Relaxed surfaces of CdSnO3 (R-3)

Miller indices refer to the conventional cell with roughly a = 5.5 Å, c = 15.0 Å. A slab's termination, or an adsorbate's site, needn't be the most stable one. Unless it was free, the lattice is the bulk crystal's, which may come from another functional.

A (0001) slab with Sn2 beyond the crystal's formula (Cd4O12Sn6), relaxed in r2SCAN:
22
Lattice="5.4756 0 0 -2.7378 4.742 0 0 0 24.7683" pbc="T T F"
Sn 0 0 7.17
Sn 0 3.161 7.488
O -0.686 1.482 8.511
O 1.798 3.407 8.511
O -1.112 4.595 8.511
Cd 2.738 1.581 9.412
Cd 0 0 10.353
O 3.425 0.098 11.233
O 1.11 1.727 11.233
O 3.678 2.917 11.233
Sn 0 3.161 12.192
Sn 2.738 1.581 12.576
O -0.941 1.825 13.535
O 1.628 3.015 13.535
O -0.687 4.644 13.535
Cd 0 0 14.415
Cd 0 3.161 15.357
O 3.849 0.147 16.258
O 0.94 1.335 16.258
O 3.424 3.26 16.258
Sn 2.738 1.581 17.281
Sn 0 0 17.599
